Relaxed surfaces of MgTiN2 (R-3m)

Miller indices refer to the conventional cell with roughly a = 3.0 Å, c = 15.0 Å. A slab's termination, or an adsorbate's site, needn't be the most stable one. Unless it was free, the lattice is the bulk crystal's, which may come from another functional.

A (11-20) slab (7 Mg, 14 N and 7 Ti atoms), relaxed in r2SCAN+rVV10:
28
Lattice="5.2053 0 0 1.7351 4.969 0 0 0 23.7159" pbc="T T F"
Mg 0 0 7.394
N 1.84 1.401 7.359
N 5.1 3.568 7.359
Ti 3.47 2.485 7.554
Ti 0.868 2.485 8.656
Mg 2.603 0 8.817
N 4.337 1.322 8.804
N 2.603 3.647 8.804
Mg 0 0 10.352
N 1.75 1.342 10.368
Ti 3.47 2.485 10.423
N 5.19 3.627 10.368
Mg 2.603 0 11.858
N 4.322 1.348 11.858
Ti 0.868 2.485 11.858
N 2.618 3.621 11.858
N 1.75 1.342 13.348
Ti 3.47 2.485 13.293
N 5.19 3.627 13.348
Mg 0 0 13.364
Mg 2.603 0 14.899
N 4.337 1.322 14.912
N 2.603 3.647 14.912
Ti 0.868 2.485 15.06
Ti 3.47 2.485 16.162
Mg 0 0 16.322
N 1.84 1.401 16.357
N 5.1 3.568 16.357

A (11-20) slab (11 Mg, 22 N and 11 Ti atoms), relaxed in r2SCAN+rVV10 with the first 20 atoms held:
44
Lattice="5.2053 0 0 1.7351 4.969 0 0 0 29.7265" pbc="T T F"
Mg 2.603 0 11.858
N 4.338 1.343 11.858
Ti 0.868 2.485 11.858
N 2.603 3.626 11.858
Mg 0 0 13.361
N 1.735 1.343 13.361
Ti 3.47 2.485 13.361
N 5.205 3.626 13.361
Mg 2.603 0 14.863
N 4.338 1.343 14.863
Ti 0.868 2.485 14.863
N 2.603 3.626 14.863
Mg 0 0 16.366
N 1.735 1.343 16.366
Ti 3.47 2.485 16.366
N 5.205 3.626 16.366
Mg 2.603 0 17.869
N 4.338 1.343 17.869
Ti 0.868 2.485 17.869
N 2.603 3.626 17.869
Mg 0 0 7.412
N 1.838 1.398 7.383
N 5.102 3.571 7.383
Ti 3.47 2.485 7.58
Ti 0.868 2.485 8.664
Mg 2.603 0 8.835
N 4.34 1.32 8.816
N 2.601 3.649 8.816
Mg 0 0 10.36
N 1.751 1.342 10.399
N 5.189 3.628 10.399
Ti 3.47 2.485 10.467
N 1.751 1.342 19.328
Ti 3.47 2.485 19.259
N 5.189 3.628 19.328
Mg 0 0 19.366
Mg 2.603 0 20.892
N 4.34 1.32 20.911
N 2.601 3.649 20.911
Ti 0.868 2.485 21.062
Ti 3.47 2.485 22.147
Mg 0 0 22.314
N 1.838 1.398 22.343
N 5.102 3.571 22.343
